Relaxed structures from a DFT study of Cu at the Σ5 (210)[001] symmetric tilt grain boundary in fcc Ir

They can include metastable forms and reference structures, such as a clean host or a free molecule. Learned potentials proposed many of the starting structures, and made any amorphous part.

A periodic cell (CuIr149), relaxed in r2SCAN with the first 25 atoms held:
150
Lattice="9.6125 4.2988 0 0 8.5976 0 0 0 26.6006" pbc="T T T"
Ir 0 0.479 1.174
Ir 1.923 4.778 1.174
Ir 5.767 4.778 1.174
Ir 3.845 9.077 1.174
Ir 7.69 9.077 1.174
Ir 0 3.017 1.84
Ir 3.845 3.017 1.84
Ir 1.923 7.316 1.84
Ir 5.767 7.316 1.84
Ir 7.69 11.615 1.84
Ir 0 2.996 24.702
Ir 3.845 2.996 24.702
Ir 1.923 7.295 24.702
Ir 5.767 7.295 24.702
Ir 7.69 11.594 24.702
Ir 0 0.45 25.368
Ir 1.923 4.749 25.368
Ir 5.767 4.749 25.368
Ir 3.845 9.048 25.368
Ir 7.69 9.048 25.368
Ir 1.922 2.208 26.577
Ir 0 6.507 26.577
Ir 3.845 6.507 26.577
Ir 7.69 6.507 26.577
Ir 5.767 10.806 26.577
Ir 1.923 1.299 2.75
Ir -0.001 5.597 2.749
Ir 7.69 5.597 2.749
Ir 5.766 9.897 2.75
Ir 3.845 5.597 2.752
Ir 1.922 3.859 3.643
Ir 5.767 3.859 3.643
Ir -0.001 8.157 3.643
Ir 3.844 8.155 3.644
Ir 7.689 8.157 3.643
Ir -0.001 2.158 4.453
Ir 3.844 2.155 4.451
Ir 1.921 6.456 4.454
Ir 5.767 6.456 4.454
Ir 7.689 10.755 4.453
Ir 3.843 4.729 5.333
Ir 7.689 4.731 5.328
Ir 1.921 9.03 5.327
Ir 5.766 9.03 5.327
Ir 9.61 9.03 5.327
Ir 1.921 3.017 6.227
Ir 5.767 3.016 6.227
Ir -0.001 7.315 6.228
Ir 3.844 7.315 6.233
Ir 7.688 7.315 6.228
Ir -0.001 1.309 7.008
Ir 1.918 5.607 7.009
Ir 5.768 5.607 7.009
Ir 3.843 9.908 7.01
Ir 7.688 9.907 7.008
Ir 3.844 3.892 7.909
Ir 7.693 3.891 7.92
Ir 1.923 8.188 7.915
Ir 5.764 8.188 7.915
Ir 9.607 8.19 7.92
Ir 1.922 2.169 8.785
Ir 0.001 6.463 8.78
Ir 3.843 6.463 8.791
Ir 7.685 6.463 8.781
Ir 5.765 10.767 8.785
Ir 0 0.464 9.592
Ir 1.922 4.762 9.595
Ir 5.764 4.763 9.595
Ir 3.843 9.071 9.608
Ir 7.686 9.062 9.592
Ir 3.843 3.037 10.509
Ir 1.922 7.318 10.498
Ir 5.764 7.318 10.498
Ir 9.606 7.312 10.491
Ir 7.692 11.611 10.491
Ir 1.909 1.296 11.364
Ir 3.843 5.587 11.406
Ir 7.69 5.597 11.397
Ir 5.777 9.893 11.364
Ir 9.608 9.896 11.397
Ir 1.907 3.842 12.078
Ir 5.778 3.843 12.078
Ir 3.842 8.148 12.076
Ir 7.69 8.14 12.066
Ir 9.608 12.439 12.066
Ir 0.012 2.082 13.273
Cu 3.843 2.066 13.269
Ir 1.911 6.399 13.273
Ir 5.774 6.4 13.273
Ir 7.675 10.679 13.274
Ir 1.909 3.819 14.463
Ir 5.779 3.818 14.462
Ir 3.845 8.124 14.465
Ir 7.691 8.116 14.474
Ir 9.609 12.416 14.474
Ir 3.845 5.567 15.135
Ir 7.691 5.578 15.144
Ir 9.61 9.877 15.143
Ir 1.91 1.277 15.176
Ir 5.778 9.873 15.176
Ir 3.844 3.016 16.033
Ir 1.924 7.297 16.042
Ir 5.764 7.297 16.042
Ir 9.607 7.291 16.05
Ir 7.693 11.589 16.05
Ir 0 0.439 16.946
Ir 1.923 4.738 16.943
Ir 5.765 4.738 16.943
Ir 3.844 9.047 16.93
Ir 7.688 9.037 16.947
Ir 3.844 6.439 17.75
Ir 1.922 2.144 17.756
Ir 0.002 6.438 17.76
Ir 7.686 6.438 17.76
Ir 5.766 10.742 17.755
Ir 3.845 3.869 18.632
Ir 7.694 3.867 18.622
Ir 1.924 8.164 18.627
Ir 5.765 8.164 18.627
Ir 9.608 8.166 18.621
Ir -0.001 1.284 19.531
Ir 1.919 5.582 19.53
Ir 5.769 5.582 19.53
Ir 3.843 9.882 19.529
Ir 7.688 9.882 19.531
Ir 1.921 2.991 20.312
Ir 5.768 2.99 20.313
Ir 0 7.289 20.312
Ir 3.845 7.29 20.307
Ir 7.69 7.289 20.312
Ir 3.844 4.704 21.207
Ir 7.689 4.705 21.213
Ir 1.921 9.004 21.213
Ir 5.766 9.004 21.213
Ir 9.611 9.004 21.213
Ir 0 2.132 22.088
Ir 3.845 2.13 22.09
Ir 1.922 6.43 22.087
Ir 5.768 6.43 22.087
Ir 7.69 10.729 22.087
Ir 1.922 3.832 22.897
Ir 5.767 3.832 22.897
Ir -0.001 8.131 22.896
Ir 3.845 8.129 22.895
Ir 7.69 8.13 22.896
Ir 1.923 1.275 23.789
Ir -0.001 5.573 23.79
Ir 3.844 5.572 23.787
Ir 7.69 5.573 23.79
Ir 5.766 9.872 23.789

A periodic cell (CuIr149), relaxed in r2SCAN with the first 25 atoms held:
150
Lattice="9.6125 4.2988 0 0 8.5976 0 0 0 26.6006" pbc="T T T"
Ir 0 0.479 1.174
Ir 1.923 4.778 1.174
Ir 5.767 4.778 1.174
Ir 3.845 9.077 1.174
Ir 7.69 9.077 1.174
Ir 0 3.017 1.84
Ir 3.845 3.017 1.84
Ir 1.923 7.316 1.84
Ir 5.767 7.316 1.84
Ir 7.69 11.615 1.84
Ir 0 2.996 24.702
Ir 3.845 2.996 24.702
Ir 1.923 7.295 24.702
Ir 5.767 7.295 24.702
Ir 7.69 11.594 24.702
Ir 0 0.45 25.368
Ir 1.923 4.749 25.368
Ir 5.767 4.749 25.368
Ir 3.845 9.048 25.368
Ir 7.69 9.048 25.368
Ir 1.922 2.208 26.577
Ir 0 6.507 26.577
Ir 3.845 6.507 26.577
Ir 7.69 6.507 26.577
Ir 5.767 10.806 26.577
Ir 1.921 1.302 2.749
Ir 0 5.601 2.747
Ir 3.844 5.603 2.749
Ir 7.69 5.601 2.747
Ir 5.769 9.899 2.749
Ir 1.92 3.86 3.645
Ir 5.769 3.86 3.644
Ir 0.001 8.161 3.643
Ir 3.845 8.163 3.649
Ir 7.689 8.161 3.643
Ir 3.844 2.161 4.455
Ir 1.924 6.459 4.455
Ir 5.766 6.459 4.455
Ir 9.607 6.46 4.464
Ir 7.695 10.759 4.464
Ir 0.002 4.735 5.323
Ir 3.844 4.737 5.329
Ir 7.686 4.735 5.323
Ir 1.922 9.036 5.333
Ir 5.765 9.035 5.334
Ir 1.921 3.017 6.234
Ir 5.768 3.017 6.233
Ir 0.002 7.32 6.229
Ir 3.844 7.329 6.247
Ir 7.686 7.319 6.229
Ir 1.922 5.611 7.011
Ir 5.765 5.611 7.011
Ir 9.607 5.604 7.012
Ir 3.844 9.92 7.023
Ir 7.694 9.903 7.012
Ir -0.001 3.897 7.914
Ir 3.844 3.887 7.925
Ir 7.689 3.898 7.914
Ir 1.921 8.193 7.917
Ir 5.768 8.192 7.917
Ir 1.916 2.174 8.789
Ir 0 6.477 8.789
Ir 3.844 6.473 8.789
Ir 7.687 6.476 8.789
Ir 5.771 10.772 8.789
Ir 0.015 0.477 9.588
Ir 1.918 4.776 9.592
Ir 5.77 4.777 9.593
Cu 3.844 9.087 9.562
Ir 7.672 9.075 9.588
Ir -0.001 3.029 10.488
Ir 3.843 3.037 10.495
Ir 1.923 7.335 10.494
Ir 5.764 7.335 10.494
Ir 7.688 11.627 10.488
Ir 1.921 1.309 11.405
Ir 0.002 5.616 11.397
Ir 3.843 5.628 11.392
Ir 7.685 5.616 11.397
Ir 5.765 9.906 11.405
Ir 3.843 8.204 12.017
Ir 1.914 3.86 12.059
Ir 5.773 3.86 12.059
Ir 7.699 8.166 12.065
Ir 9.599 12.466 12.066
Ir 0.009 2.096 13.265
Ir 3.844 2.101 13.255
Ir 1.907 6.376 13.292
Ir 5.781 6.376 13.292
Ir 7.679 10.693 13.266
Ir 3.845 8.112 14.436
Ir 1.923 3.818 14.47
Ir 5.766 3.817 14.47
Ir 7.692 8.108 14.469
Ir 9.61 12.407 14.469
Ir 1.922 1.279 15.126
Ir 3.844 5.58 15.132
Ir 7.695 5.577 15.134
Ir 5.767 9.877 15.125
Ir 9.607 9.876 15.134
Ir 0.002 2.998 16.047
Ir 3.844 2.999 16.043
Ir 1.924 7.294 16.035
Ir 5.765 7.294 16.034
Ir 7.687 11.596 16.047
Ir 0.001 0.437 16.936
Ir 1.921 4.737 16.94
Ir 5.767 4.736 16.94
Ir 3.844 9.027 16.916
Ir 7.688 9.035 16.936
Ir 1.924 2.136 17.745
Ir 0 6.438 17.748
Ir 3.844 6.437 17.745
Ir 7.687 6.438 17.748
Ir 5.764 10.733 17.746
Ir 0 3.864 18.622
Ir 3.845 3.864 18.623
Ir 7.689 3.864 18.622
Ir 1.924 8.163 18.62
Ir 5.765 8.163 18.62
Ir 1.921 5.579 19.525
Ir 5.766 5.579 19.526
Ir 9.61 5.579 19.523
Ir 3.844 9.876 19.522
Ir 7.69 9.877 19.523
Ir 1.923 2.987 20.304
Ir 5.767 2.987 20.304
Ir 0.001 7.288 20.305
Ir 3.845 7.287 20.304
Ir 7.689 7.288 20.305
Ir -0.001 4.705 21.21
Ir 3.844 4.705 21.209
Ir 7.689 4.705 21.21
Ir 1.921 9.004 21.209
Ir 5.767 9.004 21.209
Ir -0.001 2.13 22.084
Ir 3.845 2.131 22.084
Ir 1.922 6.43 22.084
Ir 5.767 6.43 22.085
Ir 7.69 10.728 22.084
Ir 1.922 3.831 22.892
Ir 5.767 3.831 22.892
Ir 0 8.13 22.892
Ir 3.845 8.13 22.892
Ir 7.689 8.13 22.892
Ir 1.922 1.274 23.788
Ir 0 5.574 23.789
Ir 3.845 5.574 23.788
Ir 7.689 5.574 23.789
Ir 5.768 9.872 23.788

A periodic cell (CuIr149), relaxed in r2SCAN with the first 25 atoms held:
150
Lattice="9.6125 4.2988 0 0 8.5976 0 0 0 26.6006" pbc="T T T"
Ir 0 0.479 1.174
Ir 1.923 4.778 1.174
Ir 5.767 4.778 1.174
Ir 3.845 9.077 1.174
Ir 7.69 9.077 1.174
Ir 0 3.017 1.84
Ir 3.845 3.017 1.84
Ir 1.923 7.316 1.84
Ir 5.767 7.316 1.84
Ir 7.69 11.615 1.84
Ir 0 2.996 24.702
Ir 3.845 2.996 24.702
Ir 1.923 7.295 24.702
Ir 5.767 7.295 24.702
Ir 7.69 11.594 24.702
Ir 0 0.45 25.368
Ir 1.923 4.749 25.368
Ir 5.767 4.749 25.368
Ir 3.845 9.048 25.368
Ir 7.69 9.048 25.368
Ir 1.922 2.208 26.577
Ir 0 6.507 26.577
Ir 3.845 6.507 26.577
Ir 7.69 6.507 26.577
Ir 5.767 10.806 26.577
Ir 7.689 5.597 2.75
Ir 1.922 1.297 2.751
Ir 0 5.596 2.75
Ir 3.845 5.597 2.751
Ir 5.768 9.895 2.751
Ir 1.922 3.855 3.647
Ir 5.767 3.855 3.647
Ir -0.001 8.154 3.646
Ir 3.845 8.154 3.647
Ir 7.69 8.154 3.647
Ir -0.001 2.153 4.456
Ir 3.845 2.153 4.456
Ir 1.922 6.452 4.455
Ir 5.767 6.452 4.456
Ir 7.69 10.751 4.456
Ir -0.001 4.727 5.33
Ir 3.844 4.726 5.33
Ir 7.689 4.726 5.33
Ir 1.922 9.025 5.331
Ir 5.767 9.025 5.331
Ir 1.922 3.008 6.235
Ir 5.767 3.008 6.235
Ir 0 7.309 6.234
Ir 3.845 7.308 6.236
Ir 7.689 7.309 6.235
Ir 1.922 5.599 7.013
Ir 5.766 5.599 7.013
Ir 9.611 5.599 7.015
Ir 3.844 9.896 7.016
Ir 7.69 9.898 7.015
Ir 0 3.882 7.918
Ir 3.845 3.881 7.918
Ir 7.689 3.882 7.918
Ir 1.924 8.181 7.921
Ir 5.766 8.181 7.921
Ir 1.924 2.154 8.795
Ir 0.001 6.456 8.792
Ir 3.844 6.455 8.795
Ir 7.688 6.456 8.793
Ir 5.765 10.752 8.794
Ir 0.001 0.455 9.601
Ir 1.921 4.754 9.598
Ir 5.767 4.754 9.598
Ir 3.844 9.045 9.622
Ir 7.688 9.053 9.601
Ir 0.001 3.012 10.493
Ir 3.844 3.013 10.496
Ir 1.924 7.308 10.504
Ir 5.765 7.309 10.504
Ir 7.687 11.61 10.493
Ir 1.922 1.292 11.415
Ir 3.844 5.593 11.409
Ir 7.694 5.589 11.408
Ir 5.766 9.89 11.415
Ir 9.607 9.888 11.407
Ir 1.923 3.834 12.069
Ir 5.766 3.833 12.069
Ir 3.844 8.127 12.102
Ir 7.691 8.124 12.069
Ir 9.61 12.423 12.069
Ir 0.009 2.096 13.277
Ir 3.845 2.101 13.289
Ir 1.909 6.381 13.254
Ir 5.78 6.381 13.254
Ir 7.681 10.694 13.276
Ir 1.915 3.846 14.48
Ir 5.776 3.846 14.48
Ir 3.846 8.191 14.522
Ir 7.702 8.153 14.474
Ir 9.602 12.452 14.474
Ir 1.924 1.299 15.136
Ir 0.004 5.606 15.145
Ir 3.846 5.618 15.149
Ir 7.687 5.606 15.144
Ir 5.767 9.896 15.136
Ir 3.845 3.025 16.043
Ir 1.925 7.323 16.046
Ir 5.766 7.323 16.046
Ir 0.001 3.017 16.052
Ir 7.69 11.615 16.052
Ir 1.919 4.761 16.946
Ir 5.771 4.761 16.945
Ir 7.673 9.059 16.95
Ir 0.017 0.462 16.95
Cu 3.846 9.073 16.977
Ir 1.918 2.158 17.751
Ir 0.002 6.46 17.752
Ir 3.845 6.457 17.751
Ir 7.689 6.46 17.752
Ir 5.773 10.756 17.751
Ir 0.001 3.881 18.627
Ir 3.846 3.87 18.615
Ir 7.69 3.881 18.626
Ir 1.922 8.177 18.623
Ir 5.769 8.176 18.623
Ir 1.923 5.593 19.528
Ir 5.766 5.592 19.528
Ir 9.608 5.585 19.527
Ir 3.845 9.901 19.517
Ir 7.695 9.884 19.527
Ir 1.923 2.997 20.306
Ir 5.769 2.997 20.306
Ir 0.004 7.3 20.31
Ir 3.846 7.309 20.291
Ir 7.688 7.3 20.311
Ir 0.003 4.714 21.217
Ir 3.845 4.716 21.211
Ir 7.687 4.714 21.217
Ir 1.923 9.015 21.207
Ir 5.766 9.014 21.207
Ir 3.846 2.139 22.086
Ir 1.925 6.438 22.086
Ir 5.766 6.438 22.086
Ir 9.607 6.439 22.077
Ir 7.696 10.737 22.077
Ir 1.921 3.837 22.894
Ir 5.769 3.837 22.895
Ir 0.001 8.138 22.896
Ir 3.845 8.139 22.89
Ir 7.69 8.138 22.896
Ir 1.921 1.279 23.791
Ir 0 5.579 23.792
Ir 3.845 5.58 23.789
Ir 7.69 5.579 23.792
Ir 5.769 9.877 23.791

A periodic cell (CuIr149), relaxed in r2SCAN with the first 25 atoms held:
150
Lattice="9.6125 4.2988 0 0 8.5976 0 0 0 26.6006" pbc="T T T"
Ir 0 0.479 1.174
Ir 1.923 4.778 1.174
Ir 5.767 4.778 1.174
Ir 3.845 9.077 1.174
Ir 7.69 9.077 1.174
Ir 0 3.017 1.84
Ir 3.845 3.017 1.84
Ir 1.923 7.316 1.84
Ir 5.767 7.316 1.84
Ir 7.69 11.615 1.84
Ir 0 2.996 24.702
Ir 3.845 2.996 24.702
Ir 1.923 7.295 24.702
Ir 5.767 7.295 24.702
Ir 7.69 11.594 24.702
Ir 0 0.45 25.368
Ir 1.923 4.749 25.368
Ir 5.767 4.749 25.368
Ir 3.845 9.048 25.368
Ir 7.69 9.048 25.368
Ir 1.922 2.208 26.577
Ir 0 6.507 26.577
Ir 3.845 6.507 26.577
Ir 7.69 6.507 26.577
Ir 5.767 10.806 26.577
Ir 1.922 1.303 2.748
Ir 0 5.601 2.749
Ir 3.845 5.601 2.75
Ir 7.69 5.601 2.75
Ir 5.767 9.9 2.75
Ir 1.922 3.863 3.646
Ir 5.768 3.862 3.646
Ir 0 8.161 3.646
Ir 3.845 8.161 3.646
Ir 7.69 8.161 3.646
Ir 0 2.162 4.453
Ir 3.844 2.162 4.453
Ir 1.922 6.461 4.454
Ir 5.767 6.461 4.454
Ir 7.69 10.76 4.454
Ir -0.001 4.738 5.328
Ir 3.844 4.738 5.328
Ir 7.689 4.738 5.329
Ir 1.922 9.037 5.33
Ir 5.767 9.037 5.329
Ir 1.922 3.025 6.233
Ir 5.768 3.026 6.234
Ir 0 7.324 6.234
Ir 3.844 7.324 6.234
Ir 7.689 7.324 6.234
Ir -0.001 1.32 7.009
Ir 1.922 5.616 7.011
Ir 5.766 5.616 7.011
Ir 3.845 9.917 7.009
Ir 7.69 9.915 7.011
Ir 0 3.901 7.918
Ir 3.845 3.901 7.918
Ir 7.691 3.902 7.917
Ir 1.922 8.2 7.918
Ir 5.766 8.201 7.917
Ir 1.922 2.179 8.793
Ir 0.001 6.478 8.793
Ir 3.843 6.478 8.793
Ir 7.688 6.48 8.792
Ir 5.768 10.778 8.793
Ir 1.922 4.779 9.599
Ir 5.766 4.781 9.597
Ir 9.61 4.779 9.594
Ir 3.846 9.078 9.595
Ir 7.69 9.08 9.598
Ir -0.001 3.032 10.497
Ir 3.845 3.033 10.497
Ir 1.922 7.339 10.495
Ir 5.759 7.336 10.498
Ir 7.697 11.636 10.498
Ir 1.921 1.316 11.419
Ir 0.005 5.62 11.411
Ir 3.838 5.62 11.412
Ir 7.676 5.609 11.405
Ir 5.78 9.908 11.405
Ir 1.921 3.856 12.075
Ir 5.77 3.863 12.069
Ir 0.015 8.185 12.078
Ir 3.828 8.185 12.078
Ir 7.686 8.161 12.069
Ir 3.881 2.116 13.259
Ir 1.923 6.394 13.302
Ir 5.763 6.392 13.286
Ir 9.576 6.415 13.258
Ir 7.695 10.691 13.287
Ir 1.923 3.805 14.479
Ir 5.767 3.809 14.478
Ir 3.883 8.094 14.482
Ir 7.693 8.109 14.478
Ir 9.578 12.391 14.482
Cu 1.923 1.246 15.073
Ir 3.85 5.568 15.136
Ir 7.707 5.569 15.137
Ir 5.753 9.868 15.137
Ir 9.609 9.867 15.137
Ir 0.017 2.978 16.039
Ir 3.83 2.979 16.039
Ir 1.924 7.292 16.028
Ir 5.777 7.285 16.057
Ir 7.682 11.584 16.057
Ir 0.007 0.432 16.936
Ir 1.923 4.724 16.935
Ir 5.762 4.722 16.942
Ir 3.84 9.03 16.936
Ir 7.697 9.02 16.942
Ir 0.002 6.427 17.747
Ir 3.844 6.428 17.747
Ir 1.923 2.133 17.756
Ir 7.688 6.422 17.754
Ir 5.771 10.721 17.753
Ir 0.003 3.853 18.627
Ir 3.844 3.852 18.627
Ir 7.696 3.86 18.627
Ir 1.924 8.16 18.614
Ir 5.764 8.158 18.627
Ir 0.002 1.277 19.524
Ir 1.922 5.574 19.528
Ir 5.765 5.574 19.531
Ir 3.842 9.875 19.524
Ir 7.692 9.873 19.531
Ir 1.924 2.989 20.319
Ir 5.773 2.985 20.299
Ir 0.003 7.284 20.304
Ir 3.844 7.284 20.304
Ir 7.687 7.284 20.299
Ir 3.848 4.703 21.214
Ir 7.69 4.704 21.214
Ir 1.922 9.002 21.209
Ir 5.768 9.003 21.214
Ir 9.609 9.002 21.214
Ir 3.847 2.128 22.092
Ir 1.923 6.429 22.086
Ir 5.768 6.427 22.087
Ir 9.611 6.427 22.091
Ir 7.69 10.726 22.087
Ir 1.923 3.827 22.887
Ir 5.768 3.829 22.895
Ir 0 8.129 22.893
Ir 3.846 8.129 22.893
Ir 7.69 8.128 22.895
Ir 1.922 1.273 23.792
Ir 0 5.573 23.791
Ir 3.845 5.573 23.79
Ir 7.689 5.573 23.79
Ir 5.768 9.872 23.79

A periodic cell (CuIr149), relaxed in r2SCAN with the first 25 atoms held:
150
Lattice="9.6125 4.2988 0 0 8.5976 0 0 0 26.6006" pbc="T T T"
Ir 0 0.479 1.174
Ir 1.923 4.778 1.174
Ir 5.767 4.778 1.174
Ir 3.845 9.077 1.174
Ir 7.69 9.077 1.174
Ir 0 3.017 1.84
Ir 3.845 3.017 1.84
Ir 1.923 7.316 1.84
Ir 5.767 7.316 1.84
Ir 7.69 11.615 1.84
Ir 0 2.996 24.702
Ir 3.845 2.996 24.702
Ir 1.923 7.295 24.702
Ir 5.767 7.295 24.702
Ir 7.69 11.594 24.702
Ir 0 0.45 25.368
Ir 1.923 4.749 25.368
Ir 5.767 4.749 25.368
Ir 3.845 9.048 25.368
Ir 7.69 9.048 25.368
Ir 1.922 2.208 26.577
Ir 0 6.507 26.577
Ir 3.845 6.507 26.577
Ir 7.69 6.507 26.577
Ir 5.767 10.806 26.577
Ir 1.922 1.296 2.747
Ir 0 5.596 2.748
Ir 3.845 5.597 2.748
Ir 7.689 5.596 2.749
Ir 5.768 9.895 2.749
Ir 5.767 3.853 3.645
Ir 0 8.153 3.646
Ir 3.845 8.153 3.646
Ir 7.689 8.153 3.644
Ir 1.922 3.852 3.652
Ir 3.846 2.151 4.449
Ir 9.611 6.45 4.449
Ir 1.922 6.452 4.455
Ir 5.768 6.45 4.453
Ir 7.689 10.749 4.453
Ir 3.848 4.726 5.326
Ir 7.689 4.727 5.325
Ir 1.922 9.024 5.331
Ir 5.768 9.025 5.326
Ir 9.608 9.025 5.326
Ir 1.922 3.011 6.22
Ir 5.772 3.008 6.24
Ir 0.001 7.306 6.235
Ir 3.843 7.306 6.235
Ir 7.686 7.307 6.24
Ir 0.002 1.299 7.014
Ir 1.922 5.595 7.011
Ir 5.765 5.595 7.007
Ir 3.842 9.896 7.014
Ir 7.692 9.894 7.008
Ir 0.002 3.872 7.913
Ir 3.843 3.872 7.913
Ir 7.695 3.879 7.914
Ir 1.923 8.179 7.927
Ir 5.763 8.178 7.914
Ir 1.922 2.153 8.783
Ir 0.001 6.447 8.794
Ir 3.843 6.447 8.794
Ir 7.687 6.441 8.785
Ir 5.77 10.741 8.786
Ir 0.006 0.452 9.602
Ir 1.922 4.743 9.602
Ir 5.76 4.741 9.595
Ir 3.838 9.05 9.602
Ir 7.696 9.039 9.595
Ir 0.015 2.994 10.499
Ir 3.829 2.995 10.499
Ir 1.923 7.308 10.512
Ir 5.776 7.301 10.482
Ir 7.68 11.599 10.483
Ir 3.848 5.581 11.405
Ir 7.704 5.583 11.402
Ir 5.752 9.882 11.403
Ir 9.608 9.881 11.403
Cu 1.922 1.263 11.468
Ir 1.921 3.823 12.06
Ir 5.765 3.826 12.061
Ir 3.882 8.11 12.057
Ir 7.692 8.125 12.062
Ir 9.574 12.409 12.057
Ir 1.923 6.393 13.241
Ir 3.882 2.112 13.284
Ir 5.761 6.394 13.255
Ir 9.576 6.411 13.282
Ir 7.696 10.693 13.256
Ir 1.923 3.837 14.464
Ir 5.773 3.845 14.47
Ir 7.686 8.143 14.47
Ir 0.017 8.167 14.462
Ir 3.829 8.167 14.462
Ir 1.923 1.302 15.122
Ir 0.007 5.605 15.129
Ir 3.84 5.606 15.129
Ir 7.677 5.595 15.135
Ir 5.782 9.893 15.135
Ir 0 3.016 16.042
Ir 3.846 3.017 16.042
Ir 1.923 7.323 16.045
Ir 5.76 7.321 16.043
Ir 7.698 11.62 16.042
Ir 1.923 4.759 16.938
Ir 5.766 4.762 16.94
Ir 9.611 4.76 16.944
Ir 3.847 9.059 16.944
Ir 7.691 9.06 16.94
Ir 1.923 2.16 17.747
Ir 0.001 6.458 17.747
Ir 3.844 6.458 17.747
Ir 7.689 6.46 17.748
Ir 5.769 10.759 17.748
Ir 0 3.882 18.623
Ir 3.846 3.882 18.623
Ir 7.691 3.883 18.624
Ir 1.923 8.181 18.622
Ir 5.767 8.182 18.624
Ir 0 1.299 19.529
Ir 1.922 5.595 19.528
Ir 5.766 5.595 19.528
Ir 3.845 9.896 19.529
Ir 7.691 9.894 19.528
Ir 1.923 3.003 20.306
Ir 5.769 3.003 20.305
Ir 0.001 7.302 20.305
Ir 3.845 7.301 20.305
Ir 7.69 7.302 20.305
Ir 0 4.716 21.211
Ir 3.845 4.716 21.212
Ir 7.689 4.716 21.211
Ir 1.922 9.015 21.211
Ir 5.767 9.014 21.211
Ir 0 2.139 22.087
Ir 3.845 2.139 22.087
Ir 1.923 6.438 22.086
Ir 5.768 6.438 22.087
Ir 7.69 10.737 22.087
Ir 1.923 3.838 22.893
Ir 5.768 3.837 22.893
Ir 0 8.137 22.893
Ir 3.845 8.137 22.893
Ir 7.69 8.136 22.893
Ir 1.922 1.279 23.79
Ir 0 5.578 23.789
Ir 3.845 5.578 23.789
Ir 7.69 5.578 23.789
Ir 5.767 9.876 23.789

A periodic cell (CuIr149), relaxed in r2SCAN with the first 25 atoms held:
150
Lattice="9.6125 4.2988 0 0 8.5976 0 0 0 26.6006" pbc="T T T"
Ir 0 0.479 1.174
Ir 1.923 4.778 1.174
Ir 5.767 4.778 1.174
Ir 3.845 9.077 1.174
Ir 7.69 9.077 1.174
Ir 0 3.017 1.84
Ir 3.845 3.017 1.84
Ir 1.923 7.316 1.84
Ir 5.767 7.316 1.84
Ir 7.69 11.615 1.84
Ir 0 2.996 24.702
Ir 3.845 2.996 24.702
Ir 1.923 7.295 24.702
Ir 5.767 7.295 24.702
Ir 7.69 11.594 24.702
Ir 0 0.45 25.368
Ir 1.923 4.749 25.368
Ir 5.767 4.749 25.368
Ir 3.845 9.048 25.368
Ir 7.69 9.048 25.368
Ir 1.922 2.208 26.577
Ir 0 6.507 26.577
Ir 3.845 6.507 26.577
Ir 7.69 6.507 26.577
Ir 5.767 10.806 26.577
Ir 1.922 1.299 2.749
Ir 0 5.599 2.751
Ir 3.845 5.598 2.75
Ir 7.69 5.599 2.751
Ir 5.767 9.897 2.75
Ir 1.922 3.858 3.646
Ir 5.767 3.858 3.646
Ir 0 8.158 3.646
Ir 3.845 8.157 3.647
Ir 7.689 8.158 3.647
Ir 0 2.158 4.455
Ir 3.844 2.157 4.454
Ir 1.922 6.456 4.456
Ir 5.767 6.456 4.456
Ir 7.689 10.755 4.455
Ir -0.001 4.732 5.329
Ir 3.844 4.732 5.33
Ir 7.689 4.732 5.329
Ir 1.922 9.031 5.33
Ir 5.766 9.031 5.33
Ir 1.922 3.018 6.235
Ir 5.767 3.017 6.235
Ir -0.001 7.316 6.234
Ir 3.845 7.316 6.236
Ir 7.69 7.316 6.234
Ir 0 1.309 7.011
Ir 1.922 5.607 7.015
Ir 5.767 5.607 7.015
Ir 3.844 9.907 7.011
Ir 7.689 9.906 7.011
Ir 0 3.891 7.919
Ir 3.845 3.889 7.92
Ir 7.689 3.89 7.919
Ir 1.922 8.19 7.918
Ir 5.767 8.19 7.918
Ir 1.922 2.169 8.795
Ir 3.844 6.465 8.795
Ir 7.69 6.466 8.792
Ir 5.766 10.767 8.795
Ir 9.611 10.764 8.793
Ir 1.922 4.765 9.603
Ir 5.766 4.765 9.603
Ir 9.609 4.767 9.595
Ir 3.845 9.066 9.596
Ir 7.692 9.065 9.595
Ir 0.001 3.023 10.502
Ir 3.844 3.018 10.513
Ir 1.921 7.323 10.495
Ir 5.767 7.323 10.495
Ir 7.687 11.621 10.502
Ir 1.914 1.303 11.405
Ir 0.006 5.602 11.41
Ir 3.844 5.598 11.412
Ir 7.682 5.602 11.411
Ir 5.774 9.901 11.405
Ir 1.926 3.851 12.091
Ir 5.763 3.851 12.091
Ir 3.844 8.144 12.067
Ir 7.69 8.153 12.069
Ir 9.611 12.451 12.069
Ir 3.844 2.061 13.247
Ir 1.921 6.399 13.279
Ir 5.768 6.399 13.28
Ir 9.595 6.394 13.263
Ir 7.706 10.693 13.265
Ir 1.967 3.794 14.498
Ir 5.723 3.793 14.498
Ir 0.005 8.123 14.478
Ir 3.845 8.11 14.479
Ir 7.686 8.123 14.478
Ir 1.935 1.287 15.135
Ir 0.002 5.575 15.134
Ir 7.688 5.575 15.135
Ir 5.755 9.885 15.136
Ir 3.845 5.576 15.151
Ir 0.019 2.998 16.037
Ir 1.92 7.296 16.047
Ir 5.77 7.296 16.046
Ir 7.671 11.595 16.036
Cu 3.845 2.976 16.09
Ir 1.922 4.74 16.945
Ir 5.768 4.74 16.944
Ir 9.611 4.739 16.942
Ir 3.845 9.042 16.934
Ir 7.691 9.037 16.942
Ir -0.001 6.441 17.748
Ir 3.845 6.43 17.75
Ir 7.69 6.44 17.748
Ir 1.919 2.141 17.757
Ir 5.771 10.739 17.757
Ir 3.845 3.88 18.633
Ir 7.694 3.861 18.622
Ir 1.924 8.163 18.621
Ir 5.766 8.163 18.621
Ir 9.609 8.16 18.622
Ir 0.008 1.285 19.522
Ir 1.922 5.58 19.529
Ir 5.767 5.58 19.529
Ir 3.844 9.889 19.515
Ir 7.681 9.883 19.522
Ir 1.922 2.994 20.306
Ir 5.769 2.994 20.306
Ir 0 7.289 20.311
Ir 3.846 7.292 20.304
Ir 7.692 7.29 20.31
Ir 3.844 4.708 21.215
Ir 7.696 4.71 21.203
Ir 1.924 9.006 21.208
Ir 5.765 9.006 21.208
Ir 9.605 9.008 21.203
Ir 0 2.134 22.087
Ir 3.845 2.133 22.081
Ir 1.919 6.433 22.087
Ir 5.771 6.432 22.087
Ir 7.691 10.732 22.087
Ir 1.921 3.832 22.896
Ir 5.769 3.831 22.896
Ir 0.001 8.131 22.895
Ir 3.845 8.133 22.894
Ir 7.689 8.131 22.895
Ir 1.922 1.276 23.789
Ir -0.001 5.574 23.788
Ir 3.845 5.569 23.776
Ir 7.69 5.574 23.788
Ir 5.768 9.873 23.788
